Relaxed structures from a DFT study of N on C's site at the Si core of the basal 30° Shockley partial in SiC (P63mc)

They can include metastable forms and reference structures, such as a clean host or a free molecule. Learned potentials proposed many of the starting structures, and made any amorphous part.

The defect in the dipole's cell (C447NSi448, charge +1), relaxed in r2SCAN:
896
Lattice="19.1785 -20.1684 -0.681 18.2296 20.1684 0.7312 0 0 12.3107" pbc="T T T"
Si 11.867 0.265 0.047
Si 20.817 -2.197 0.133
C 15.395 -0.331 0.087
C 17.271 -17.955 0.192
Si 20.835 -17.336 0.195
C 20.887 -15.437 0.249
C 20.897 -5.355 0.242
Si 19.104 -4.726 0.23
C 19.052 -2.835 0.159
C 24.432 -2.801 0.185
Si 15.49 -2.218 0.194
Si 26.21 -2.136 0.197
C 15.554 -15.433 0.286
Si 19.115 -14.811 0.26
C 19.148 -12.896 0.291
C 24.5 -12.925 0.314
Si 15.583 -12.288 0.325
Si 20.924 -12.318 0.291
C 15.596 -10.404 0.325
N 20.93 -10.4 0.304
Si 17.363 -9.767 0.303
Si 22.736 -9.753 0.324
C 17.361 -7.88 0.285
C 22.693 -7.875 0.317
Si 15.577 -7.258 0.299
Si 20.918 -7.233 0.284
C 15.563 -5.376 0.272
Si 13.78 -4.754 0.312
Si 24.475 -4.695 0.278
C 13.742 -2.863 0.276
Si 10.248 -2.318 0.337
C 13.808 -12.903 0.365
C 10.259 -10.391 0.427
C 26.283 -10.403 0.384
Si 12.036 -9.774 0.376
C 12.034 -7.892 0.357
Si 10.251 -7.285 0.418
Si 26.287 -7.208 0.392
C 10.249 -5.413 0.422
C 26.28 -5.3 0.359
Si 28.072 -9.767 0.451
C 28.064 -7.855 0.477
Si 8.478 -4.785 0.496
Si 29.897 -4.698 0.544
C 8.485 -2.906 0.535
C 31.673 -5.35 0.597
C 29.941 -2.801 0.604
Si 8.666 0.247 0.592
C 3.219 -2.845 0.666
Si 4.997 -2.223 0.65
Si 31.755 -2.192 0.69
C 5.072 -0.326 0.749
C 31.881 -0.296 0.837
Si 3.325 0.311 0.777
Si 35.422 0.32 0.837
Si 30.144 0.344 0.91
C 3.424 2.205 0.874
Si 7.05 2.787 0.938
C 8.846 2.116 0.989
C 30.204 2.243 1.025
Si 33.74 2.844 0.961
C 7.088 4.686 0.996
Si 5.305 5.336 0.964
Si 7.115 7.859 1.04
Si 28.481 2.971 1.142
Si 10.698 5.296 1.122
Si 32.017 5.374 1.07
C 10.688 7.212 1.123
C 28.492 4.827 1.163
Si 26.71 5.42 1.241
C 26.71 7.297 1.232
Si 12.473 7.853 1.206
Si 28.488 7.904 1.173
C 12.463 9.753 1.216
Si 24.926 10.398 1.228
C 24.929 12.28 1.223
Si 12.473 12.923 1.248
C 24.999 2.251 1.316
C 12.496 4.684 1.258
C 23.183 4.752 1.322
Si 16.077 5.349 1.328
Si 21.404 5.372 1.343
C 16.052 7.245 1.283
C 21.384 7.263 1.309
Si 17.828 7.875 1.304
Si 23.154 7.896 1.284
C 17.817 9.764 1.292
C 23.15 9.775 1.266
Si 14.249 10.389 1.261
Si 19.597 10.398 1.292
C 14.252 12.29 1.282
C 19.603 12.291 1.299
Si 17.827 12.914 1.308
Si 23.158 12.907 1.27
C 17.853 14.804 1.339
C 23.174 14.791 1.301
Si 16.082 15.438 1.339
Si 21.41 15.43 1.337
Si 25.074 0.353 1.438
C 14.339 2.189 1.422
C 19.706 2.215 1.428
Si 12.523 2.786 1.354
Si 17.917 2.837 1.427
Si 23.224 2.865 1.372
C 17.865 4.725 1.358
C 16.133 17.334 1.4
Si 17.923 17.963 1.417
C 23.343 -0.298 1.527
Si 19.807 0.321 1.535
C 18.003 19.86 1.495
C 18.059 -0.323 1.575
Si 14.451 0.298 1.601
C 19.932 -17.956 1.72
Si 18.167 -17.329 1.739
C 16.394 -2.848 1.733
C 21.73 -2.824 1.695
Si 18.149 -2.208 1.687
Si 23.502 -2.18 1.689
C 12.662 -0.352 1.694
C 18.217 -15.433 1.792
Si 16.445 -14.807 1.824
Si 21.792 -14.817 1.796
C 21.814 -12.897 1.822
Si 18.249 -12.295 1.84
Si 23.612 -12.298 1.849
C 18.277 -10.404 1.827
C 14.696 -7.881 1.847
C 20.037 -7.886 1.814
Si 18.243 -7.251 1.815
C 18.228 -5.368 1.78
C 23.58 -5.338 1.817
Si 16.44 -4.738 1.793
Si 21.783 -4.715 1.776
C 27.207 -2.721 1.816
Si 12.827 -2.234 1.808
C 16.474 -12.911 1.854
Si 12.924 -12.275 1.914
C 12.93 -10.397 1.906
C 23.59 -10.398 1.861
Si 14.701 -9.77 1.867
Si 20.029 -9.76 1.856
Si 25.395 -9.756 1.911
C 25.384 -7.848 1.919
Si 12.911 -7.265 1.884
Si 23.599 -7.229 1.866
C 12.894 -5.379 1.867
Si 11.112 -4.758 1.944
Si 27.193 -4.652 1.904
Si 9.364 -9.775 1.975
C 9.363 -7.899 1.962
Si 7.588 -7.277 2.022
Si 28.967 -7.222 2.034
C 7.597 -5.401 2.045
C 11.066 -2.832 1.951
C 28.975 -5.318 2.051
Si 5.837 -4.751 2.105
Si 7.664 -2.26 2.117
Si 29.054 -2.158 2.144
Si 32.582 -4.722 2.16
C 5.875 -2.856 2.163
C 32.633 -2.825 2.228
Si 2.347 -2.21 2.216
C 7.824 -0.366 2.195
Si 34.432 -2.202 2.266
C 2.419 -0.313 2.293
Si 0.667 0.317 2.316
Si 6.024 0.286 2.277
Si 27.637 0.55 2.348
C 34.522 -0.305 2.365
Si 32.763 0.329 2.402
C 6.123 2.177 2.445
Si 4.343 2.819 2.43
C 29.275 -0.293 2.455
C 32.847 2.22 2.496
C 4.392 4.719 2.487
Si 9.78 2.727 2.619
Si 31.093 2.861 2.566
C 9.79 4.646 2.625
C 31.127 4.751 2.615
Si 8.001 5.309 2.559
C 8.005 7.223 2.584
C 27.621 2.369 2.705
Si 29.37 5.418 2.695
C 29.379 7.296 2.704
Si 9.793 7.849 2.652
C 9.784 9.755 2.679
Si 11.569 10.393 2.745
Si 25.852 2.918 2.825
C 25.829 4.79 2.798
Si 13.395 5.329 2.799
Si 24.055 5.396 2.845
C 13.374 7.231 2.76
C 18.721 7.254 2.85
C 24.044 7.281 2.821
Si 15.154 7.865 2.81
Si 20.494 7.883 2.846
Si 25.818 7.903 2.777
C 15.143 9.758 2.806
C 20.486 9.769 2.829
C 25.816 9.777 2.759
Si 16.925 10.393 2.829
Si 22.262 10.401 2.809
C 11.568 12.3 2.772
C 16.931 12.29 2.842
C 22.267 12.289 2.811
Si 15.153 12.915 2.83
Si 20.495 12.913 2.839
C 11.605 2.136 2.896
C 22.357 2.229 2.931
Si 15.238 2.824 2.95
C 15.19 4.713 2.867
C 20.527 4.735 2.894
Si 18.745 5.36 2.89
C 15.178 14.807 2.862
C 20.516 14.801 2.87
Si 18.749 15.435 2.888
C 18.795 17.33 2.946
C 26.055 -0.248 2.991
Si 22.446 0.335 3.047
C 17.037 2.205 2.975
Si 20.577 2.847 2.953
C 15.403 -0.335 3.131
C 20.7 -0.313 3.093
Si 17.149 0.311 3.089
C 19.05 -2.835 3.239
Si 20.814 -2.198 3.214
C 17.271 -17.954 3.268
Si 20.837 -17.334 3.271
C 20.889 -15.436 3.325
Si 19.113 -14.811 3.339
C 15.564 -5.376 3.346
C 20.895 -5.358 3.319
Si 19.103 -4.727 3.309
C 13.742 -2.867 3.333
C 24.448 -2.789 3.261
Si 15.49 -2.222 3.259
Si 26.238 -2.117 3.28
Si 11.79 0.255 3.295
C 15.555 -15.433 3.362
C 13.809 -12.903 3.441
C 19.141 -12.912 3.369
C 24.496 -12.921 3.39
Si 15.585 -12.289 3.402
Si 20.921 -12.295 3.374
C 15.601 -10.404 3.396
C 20.935 -10.4 3.362
Si 17.372 -9.769 3.381
Si 22.717 -9.758 3.406
C 12.034 -7.892 3.434
C 17.366 -7.88 3.359
C 22.706 -7.863 3.397
Si 15.581 -7.259 3.376
Si 20.923 -7.243 3.365
C 26.282 -5.3 3.434
Si 13.781 -4.757 3.384
Si 24.481 -4.689 3.355
C 10.258 -10.389 3.505
C 26.28 -10.403 3.459
Si 12.037 -9.774 3.452
Si 28.07 -9.766 3.527
Si 10.252 -7.287 3.486
Si 26.287 -7.209 3.47
C 10.248 -5.416 3.492
C 28.065 -7.855 3.553
Si 8.475 -4.791 3.585
Si 29.895 -4.699 3.626
C 8.473 -2.917 3.646
Si 10.227 -2.317 3.598
C 31.672 -5.35 3.675
C 3.22 -2.844 3.737
C 29.937 -2.803 3.694
Si 4.999 -2.223 3.719
Si 31.75 -2.187 3.774
C 5.082 -0.326 3.792
Si 3.329 0.31 3.834
Si 8.592 0.262 3.841
C 31.862 -0.293 3.933
Si 35.424 0.321 3.915
C 3.427 2.204 3.948
Si 30.103 0.353 4.005
Si 7.036 2.802 4.023
Si 33.74 2.845 4.038
Si 5.3 5.342 4.044
C 8.81 2.139 4.085
C 30.206 2.241 4.11
C 7.08 4.697 4.075
Si 32.018 5.374 4.147
Si 7.112 7.86 4.117
C 10.217 -0.506 4.16
Si 28.475 2.928 4.229
C 28.488 4.803 4.245
Si 10.699 5.297 4.196
C 10.688 7.212 4.2
C 12.501 4.688 4.33
Si 26.713 5.415 4.319
C 26.711 7.294 4.31
Si 12.473 7.852 4.283
Si 28.487 7.907 4.251
C 12.463 9.753 4.293
C 23.15 9.775 4.343
Si 14.248 10.389 4.339
Si 24.927 10.399 4.305
C 24.929 12.281 4.3
Si 12.473 12.923 4.326
Si 23.158 12.908 4.345
C 24.999 2.261 4.39
Si 12.536 2.796 4.425
Si 23.225 2.866 4.447
C 17.864 4.724 4.437
C 23.183 4.753 4.399
Si 16.075 5.348 4.406
Si 21.405 5.372 4.42
C 16.051 7.244 4.361
C 21.384 7.264 4.387
Si 17.828 7.875 4.382
Si 23.154 7.896 4.361
C 17.817 9.764 4.37
Si 19.596 10.397 4.37
C 14.252 12.29 4.359
C 19.603 12.291 4.377
Si 17.827 12.914 4.386
C 17.853 14.804 4.417
C 23.174 14.792 4.373
Si 16.082 15.437 4.416
Si 21.41 15.43 4.412
Si 25.114 0.37 4.498
C 14.356 2.191 4.494
C 19.704 2.214 4.507
Si 17.915 2.835 4.505
C 16.133 17.334 4.477
Si 17.923 17.963 4.495
C 23.363 -0.29 4.587
Si 19.797 0.32 4.615
C 18.004 19.86 4.574
C 18.041 -0.321 4.656
Si 14.536 0.298 4.662
C 19.935 -17.958 4.797
Si 18.168 -17.331 4.817
C 16.383 -2.843 4.811
C 21.733 -2.822 4.769
Si 18.142 -2.208 4.765
Si 23.506 -2.173 4.761
C 12.846 -0.367 4.751
C 18.217 -15.439 4.871
Si 16.446 -14.807 4.902
Si 21.791 -14.813 4.877
C 16.472 -12.911 4.933
C 21.817 -12.911 4.905
Si 18.249 -12.292 4.915
Si 23.607 -12.294 4.93
C 18.262 -10.402 4.916
C 23.608 -10.396 4.946
Si 14.709 -9.776 4.944
Si 20.034 -9.764 4.916
C 14.708 -7.893 4.924
C 20.031 -7.872 4.901
Si 18.245 -7.249 4.895
Si 23.602 -7.226 4.94
C 12.928 -5.419 4.945
C 18.222 -5.364 4.859
C 23.582 -5.335 4.893
Si 16.435 -4.735 4.872
Si 21.785 -4.715 4.852
C 27.198 -2.731 4.897
Si 12.872 -2.26 4.881
Si 12.925 -12.274 4.991
C 12.933 -10.396 4.983
Si 25.395 -9.757 4.992
C 9.366 -7.891 5.041
C 25.388 -7.847 4.997
Si 12.929 -7.285 4.961
Si 11.153 -4.837 5.018
Si 27.19 -4.656 4.982
C 11.167 -3.008 5.02
Si 9.366 -9.771 5.053
Si 7.587 -7.279 5.101
Si 28.966 -7.224 5.112
C 7.59 -5.406 5.125
C 28.973 -5.321 5.129
Si 5.828 -4.757 5.183
Si 32.584 -4.724 5.237
C 5.843 -2.87 5.243
Si 7.601 -2.252 5.199
Si 29.024 -2.147 5.223
C 32.638 -2.827 5.303
Si 2.354 -2.21 5.293
Si 34.435 -2.201 5.343
C 7.614 -0.357 5.296
C 2.438 -0.313 5.37
C 34.529 -0.305 5.44
Si 0.676 0.316 5.393
Si 5.928 0.302 5.368
C 29.163 -0.262 5.516
Si 32.775 0.33 5.471
C 6.1 2.189 5.525
Si 4.334 2.83 5.51
C 32.85 2.222 5.573
Si 31.097 2.863 5.64
C 4.388 4.723 5.566
Si 8.003 5.31 5.636
Si 9.799 2.74 5.687
C 9.795 4.654 5.702
C 31.129 4.752 5.691
C 8.005 7.223 5.662
Si 9.793 7.849 5.73
C 27.592 2.373 5.779
Si 29.372 5.421 5.764
C 13.372 7.229 5.839
C 29.38 7.297 5.778
C 9.783 9.756 5.756
C 25.818 9.779 5.836
Si 11.569 10.393 5.823
C 11.568 12.3 5.849
C 10.243 -0.515 5.9
Si 25.838 2.928 5.9
C 15.188 4.712 5.948
C 25.823 4.797 5.878
Si 13.393 5.326 5.88
Si 24.052 5.4 5.923
C 18.721 7.254 5.927
C 24.043 7.283 5.898
Si 15.153 7.864 5.888
Si 20.494 7.883 5.924
Si 25.818 7.904 5.854
C 15.142 9.758 5.884
C 20.486 9.769 5.907
Si 16.925 10.393 5.906
Si 22.262 10.402 5.887
C 16.931 12.29 5.92
C 22.268 12.291 5.888
Si 15.153 12.914 5.908
Si 20.496 12.914 5.916
C 15.179 14.807 5.94
C 20.518 14.802 5.947
C 25.949 -0.285 6.047
C 11.636 2.154 5.955
C 22.36 2.228 6.008
Si 15.235 2.823 6.031
Si 20.579 2.847 6.03
C 20.528 4.734 5.971
Si 18.746 5.36 5.967
Si 18.75 15.435 5.965
C 18.798 17.331 6.023
Si 22.458 0.335 6.114
Si 27.591 0.554 6.141
C 17.034 2.205 6.057
C 15.395 -0.33 6.243
C 20.708 -0.313 6.166
Si 11.867 0.265 6.202
Si 17.145 0.312 6.187
C 17.271 -17.956 6.347
C 19.052 -2.834 6.314
C 24.432 -2.8 6.34
Si 15.49 -2.218 6.349
Si 20.817 -2.198 6.289
Si 20.836 -17.334 6.351
C 15.554 -15.434 6.441
C 20.888 -15.44 6.405
Si 19.113 -14.811 6.415
C 19.141 -12.913 6.446
Si 20.924 -12.292 6.447
C 17.364 -7.879 6.44
Si 20.921 -7.241 6.439
C 15.563 -5.375 6.427
C 20.896 -5.354 6.398
Si 19.104 -4.726 6.385
Si 24.475 -4.694 6.434
C 13.741 -2.863 6.431
Si 26.21 -2.136 6.352
C 13.808 -12.903 6.52
C 24.499 -12.925 6.469
Si 15.584 -12.289 6.48
C 15.596 -10.404 6.481
C 20.934 -10.398 6.458
C 26.285 -10.402 6.539
Si 12.038 -9.774 6.531
Si 17.368 -9.77 6.458
Si 22.715 -9.759 6.479
C 12.035 -7.892 6.512
C 22.706 -7.86 6.473
Si 15.582 -7.259 6.454
Si 26.287 -7.209 6.547
C 26.28 -5.299 6.514
Si 13.78 -4.755 6.467
Si 10.248 -2.318 6.493
C 10.26 -10.391 6.583
Si 28.071 -9.767 6.606
C 28.066 -7.855 6.632
Si 10.252 -7.285 6.573
C 10.249 -5.414 6.577
Si 8.478 -4.785 6.651
Si 29.896 -4.698 6.699
C 8.486 -2.907 6.691
Si 8.666 0.247 6.747
C 31.673 -5.35 6.752
C 3.219 -2.845 6.821
C 29.94 -2.801 6.759
Si 4.997 -2.223 6.806
Si 31.755 -2.191 6.845
C 5.073 -0.327 6.904
Si 3.325 0.311 6.932
C 31.882 -0.296 6.992
Si 35.422 0.32 6.993
C 3.425 2.204 7.029
Si 30.144 0.345 7.065
C 8.846 2.115 7.144
Si 7.05 2.787 7.093
Si 33.74 2.844 7.117
Si 5.304 5.337 7.12
C 30.204 2.243 7.181
C 7.089 4.686 7.151
Si 32.017 5.374 7.225
Si 7.112 7.861 7.196
Si 28.481 2.972 7.298
C 28.492 4.828 7.319
Si 10.697 5.297 7.277
C 10.687 7.212 7.279
Si 28.489 7.904 7.328
C 12.496 4.684 7.414
Si 26.711 5.42 7.396
C 16.052 7.245 7.439
C 26.71 7.297 7.387
Si 12.472 7.853 7.361
Si 23.154 7.896 7.44
C 12.462 9.754 7.371
C 17.817 9.764 7.447
C 23.15 9.775 7.421
Si 14.248 10.389 7.417
Si 19.596 10.398 7.447
Si 24.927 10.398 7.383
C 14.252 12.29 7.437
C 24.929 12.28 7.378
Si 12.473 12.923 7.403
Si 23.158 12.907 7.425
C 24.999 2.251 7.471
Si 12.523 2.786 7.509
Si 23.224 2.865 7.527
C 17.865 4.725 7.514
C 23.183 4.752 7.478
Si 16.077 5.349 7.483
Si 21.404 5.372 7.498
C 21.384 7.263 7.465
Si 17.828 7.875 7.459
C 19.603 12.291 7.455
Si 17.827 12.914 7.463
C 17.853 14.804 7.494
C 23.174 14.791 7.456
Si 16.082 15.438 7.494
Si 21.41 15.43 7.492
Si 25.074 0.353 7.593
C 14.339 2.189 7.578
C 19.706 2.214 7.584
Si 17.917 2.837 7.582
C 16.133 17.334 7.555
Si 17.923 17.963 7.572
C 18.059 -0.322 7.73
C 23.343 -0.299 7.682
Si 19.807 0.321 7.69
C 18.004 19.86 7.651
Si 18.149 -2.209 7.842
Si 23.501 -2.18 7.845
C 12.662 -0.352 7.85
Si 14.451 0.299 7.756
C 19.932 -17.957 7.876
Si 18.167 -17.33 7.895
C 18.216 -15.438 7.949
C 18.226 -5.365 7.936
Si 16.44 -4.737 7.948
Si 21.783 -4.717 7.93
C 16.393 -2.846 7.888
C 21.729 -2.824 7.851
Si 16.446 -14.807 7.979
Si 21.794 -14.817 7.952
C 16.472 -12.912 8.01
C 21.818 -12.914 7.985
Si 18.249 -12.292 7.988
Si 23.607 -12.294 8.005
C 18.263 -10.402 7.997
C 23.607 -10.396 8.025
Si 14.704 -9.77 8.023
Si 20.034 -9.764 7.992
C 14.697 -7.881 8.003
C 20.032 -7.873 7.982
Si 12.912 -7.265 8.039
Si 18.247 -7.249 7.971
Si 23.601 -7.226 8.014
C 12.895 -5.38 8.023
C 23.581 -5.335 7.975
C 27.207 -2.721 7.971
Si 12.827 -2.233 7.963
Si 12.924 -12.275 8.07
C 12.932 -10.397 8.063
Si 9.365 -9.775 8.13
Si 25.394 -9.757 8.068
C 9.363 -7.899 8.117
C 25.387 -7.847 8.075
Si 11.112 -4.758 8.099
Si 27.193 -4.653 8.059
C 11.066 -2.832 8.106
Si 7.589 -7.277 8.177
Si 28.966 -7.223 8.189
C 7.598 -5.401 8.2
C 28.975 -5.318 8.207
Si 5.838 -4.751 8.26
Si 32.582 -4.722 8.315
C 5.875 -2.856 8.319
Si 7.664 -2.26 8.272
Si 29.053 -2.158 8.3
C 32.633 -2.825 8.383
Si 2.348 -2.21 8.371
Si 34.432 -2.201 8.422
C 7.825 -0.367 8.351
C 2.42 -0.313 8.449
Si 6.025 0.286 8.432
C 34.522 -0.305 8.521
Si 0.668 0.318 8.472
Si 27.637 0.55 8.504
C 29.276 -0.293 8.61
Si 32.764 0.329 8.557
C 6.124 2.176 8.6
Si 4.344 2.818 8.585
C 4.394 4.715 8.643
C 32.847 2.22 8.651
Si 31.093 2.861 8.722
Si 8.001 5.309 8.714
C 8.005 7.223 8.74
Si 9.78 2.727 8.775
C 9.789 4.647 8.781
C 31.127 4.751 8.77
Si 9.792 7.85 8.808
C 9.782 9.756 8.836
C 27.621 2.369 8.861
Si 29.371 5.418 8.85
C 13.374 7.231 8.915
C 29.379 7.296 8.859
Si 25.818 7.903 8.932
C 25.817 9.777 8.914
Si 11.568 10.393 8.901
C 11.568 12.3 8.928
Si 25.853 2.918 8.98
C 15.19 4.713 9.023
C 20.527 4.735 9.049
C 25.829 4.791 8.953
Si 13.395 5.329 8.955
Si 18.745 5.36 9.045
Si 24.055 5.396 9
C 18.721 7.254 9.005
C 24.044 7.281 8.976
Si 15.154 7.865 8.966
Si 20.494 7.883 9.001
C 15.143 9.758 8.962
C 20.486 9.769 8.985
Si 16.925 10.393 8.984
Si 22.262 10.401 8.965
C 16.931 12.29 8.997
C 22.267 12.289 8.966
Si 15.153 12.915 8.986
Si 20.495 12.913 8.994
C 15.178 14.808 9.017
C 20.516 14.801 9.025
Si 18.749 15.435 9.043
C 26.055 -0.248 9.146
C 11.605 2.136 9.051
C 17.037 2.205 9.131
C 22.357 2.229 9.086
Si 15.238 2.824 9.105
Si 20.577 2.847 9.108
C 18.795 17.33 9.101
C 20.699 -0.313 9.249
Si 17.149 0.311 9.244
Si 22.446 0.335 9.202
C 15.403 -0.335 9.287
C 17.271 -17.955 9.425
Si 20.837 -17.334 9.427
C 19.05 -2.835 9.395
C 24.448 -2.789 9.418
Si 15.491 -2.222 9.414
Si 20.814 -2.197 9.369
Si 26.238 -2.117 9.436
C 15.555 -15.433 9.519
C 20.889 -15.437 9.483
Si 19.113 -14.812 9.491
C 19.141 -12.912 9.523
C 24.496 -12.921 9.547
Si 20.921 -12.296 9.519
Si 17.371 -9.769 9.532
C 17.366 -7.88 9.518
C 22.706 -7.863 9.549
Si 15.581 -7.259 9.532
Si 20.923 -7.242 9.514
C 15.564 -5.376 9.502
C 20.895 -5.357 9.479
Si 13.781 -4.757 9.54
Si 19.103 -4.727 9.463
Si 24.481 -4.689 9.51
C 13.742 -2.867 9.488
Si 11.79 0.255 9.451
C 13.809 -12.903 9.598
Si 15.585 -12.289 9.556
C 15.6 -10.404 9.559
C 20.935 -10.401 9.553
C 26.279 -10.403 9.62
Si 12.037 -9.774 9.607
Si 22.717 -9.758 9.551
C 12.034 -7.892 9.589
Si 10.252 -7.287 9.641
Si 26.287 -7.209 9.623
C 10.248 -5.416 9.647
C 26.282 -5.3 9.59
C 10.258 -10.389 9.661
Si 28.07 -9.767 9.685
C 28.065 -7.855 9.71
Si 8.475 -4.791 9.74
C 31.672 -5.35 9.83
Si 29.895 -4.699 9.781
C 8.473 -2.917 9.802
C 29.937 -2.803 9.849
Si 10.227 -2.317 9.753
C 3.22 -2.844 9.893
Si 4.999 -2.223 9.875
Si 31.75 -2.187 9.93
C 5.082 -0.326 9.947
Si 3.329 0.31 9.989
Si 8.592 0.262 9.996
C 31.862 -0.293 10.088
Si 35.424 0.32 10.071
C 3.427 2.204 10.104
Si 30.104 0.353 10.161
C 8.811 2.139 10.241
Si 7.036 2.802 10.178
Si 33.74 2.845 10.194
C 7.08 4.697 10.231
Si 5.3 5.342 10.197
C 10.217 -0.506 10.315
C 30.206 2.241 10.265
Si 32.018 5.374 10.302
Si 7.112 7.86 10.274
Si 28.475 2.928 10.384
C 28.488 4.803 10.4
Si 10.7 5.297 10.351
C 10.688 7.212 10.355
Si 12.473 7.852 10.438
Si 28.487 7.907 10.406
C 12.463 9.753 10.449
C 24.999 2.261 10.545
C 12.501 4.688 10.485
Si 26.713 5.415 10.474
C 16.051 7.244 10.517
C 21.384 7.264 10.542
C 26.711 7.294 10.465
Si 17.828 7.875 10.537
Si 23.154 7.896 10.517
C 17.817 9.764 10.525
C 23.15 9.775 10.498
Si 14.248 10.389 10.494
Si 19.596 10.397 10.525
Si 24.927 10.399 10.46
C 14.252 12.29 10.515
C 19.603 12.291 10.533
C 24.929 12.281 10.455
Si 12.473 12.923 10.481
Si 17.827 12.914 10.541
Si 23.158 12.908 10.5
C 23.174 14.792 10.529
C 14.356 2.191 10.65
Si 12.536 2.796 10.581
Si 23.225 2.866 10.602
C 17.864 4.724 10.592
C 23.183 4.753 10.555
Si 16.075 5.348 10.561
Si 21.405 5.372 10.575
C 17.853 14.804 10.573
Si 16.082 15.437 10.572
Si 21.41 15.43 10.567
C 16.133 17.334 10.633
C 23.363 -0.29 10.743
Si 25.114 0.37 10.653
C 19.704 2.214 10.662
Si 17.915 2.835 10.661
Si 17.923 17.963 10.65
C 18.004 19.86 10.73
C 18.041 -0.321 10.811
Si 14.536 0.298 10.818
Si 19.797 0.32 10.77
C 21.734 -2.821 10.926
Si 18.142 -2.207 10.92
Si 23.507 -2.172 10.917
C 12.846 -0.367 10.906
C 19.934 -17.958 10.953
Si 18.168 -17.331 10.973
C 18.218 -15.434 11.028
Si 21.788 -14.813 11.032
Si 20.025 -9.76 11.05
C 18.225 -5.367 11.015
Si 16.435 -4.737 11.027
Si 21.785 -4.713 11.006
C 16.384 -2.844 10.967
Si 12.872 -2.26 11.037
Si 16.445 -14.807 11.058
C 16.474 -12.91 11.089
C 21.813 -12.896 11.067
Si 12.924 -12.274 11.146
Si 18.248 -12.295 11.062
Si 23.611 -12.299 11.085
C 12.931 -10.396 11.14
C 18.275 -10.404 11.085
C 23.589 -10.399 11.109
Si 14.706 -9.775 11.1
C 14.706 -7.893 11.08
C 20.036 -7.886 11.068
Si 12.928 -7.285 11.116
Si 18.24 -7.251 11.052
Si 23.599 -7.228 11.087
C 12.928 -5.418 11.1
C 23.581 -5.338 11.051
Si 27.191 -4.656 11.137
C 27.198 -2.731 11.052
Si 9.366 -9.771 11.209
Si 25.395 -9.756 11.151
C 9.365 -7.891 11.196
C 25.384 -7.847 11.154
Si 11.152 -4.837 11.173
C 11.167 -3.008 11.176
Si 7.587 -7.279 11.256
Si 28.966 -7.224 11.267
C 7.59 -5.406 11.281
C 28.973 -5.321 11.285
Si 5.828 -4.757 11.339
Si 32.584 -4.723 11.392
C 5.843 -2.87 11.398
Si 7.601 -2.252 11.354
Si 2.354 -2.21 11.449
Si 29.024 -2.147 11.378
C 32.638 -2.828 11.459
Si 34.435 -2.202 11.498
C 7.613 -0.357 11.451
C 2.438 -0.312 11.525
Si 0.675 0.316 11.549
Si 5.928 0.302 11.524
C 34.529 -0.305 11.596
Si 32.775 0.33 11.626
C 29.163 -0.262 11.671
C 6.099 2.191 11.68
C 32.85 2.222 11.729
Si 4.332 2.831 11.665
C 4.386 4.727 11.721
Si 9.799 2.74 11.842
Si 31.097 2.863 11.796
C 31.129 4.752 11.847
Si 8.003 5.31 11.791
C 8.006 7.223 11.818
C 27.592 2.372 11.934
C 9.795 4.653 11.857
Si 29.372 5.421 11.919
C 29.38 7.297 11.933
Si 9.794 7.849 11.885
C 9.784 9.755 11.913
C 25.823 4.797 12.033
Si 13.393 5.325 12.036
C 13.372 7.229 11.994
Si 15.154 7.864 12.044
Si 25.818 7.904 12.009
C 15.142 9.758 12.039
C 25.817 9.779 11.991
Si 11.569 10.393 11.978
Si 22.263 10.402 12.042
C 11.568 12.3 12.005
C 22.268 12.291 12.044
C 10.243 -0.515 12.055
C 11.636 2.154 12.111
Si 25.838 2.928 12.055
C 15.188 4.712 12.103
C 20.528 4.734 12.126
Si 18.746 5.36 12.122
Si 24.051 5.4 12.078
C 18.721 7.254 12.083
C 24.043 7.283 12.054
Si 20.494 7.883 12.079
C 20.486 9.769 12.062
Si 16.925 10.393 12.062
C 16.931 12.29 12.075
Si 15.153 12.914 12.063
Si 20.496 12.914 12.072
C 15.179 14.807 12.095
C 20.518 14.802 12.103
Si 18.75 15.435 12.121
C 25.948 -0.286 12.202
C 17.034 2.205 12.213
C 22.36 2.229 12.163
Si 15.235 2.823 12.186
Si 20.579 2.847 12.185
C 18.798 17.331 12.179
C 20.708 -0.312 12.321
Si 17.145 0.312 12.342
Si 22.458 0.336 12.269
Si 27.591 0.554 12.297
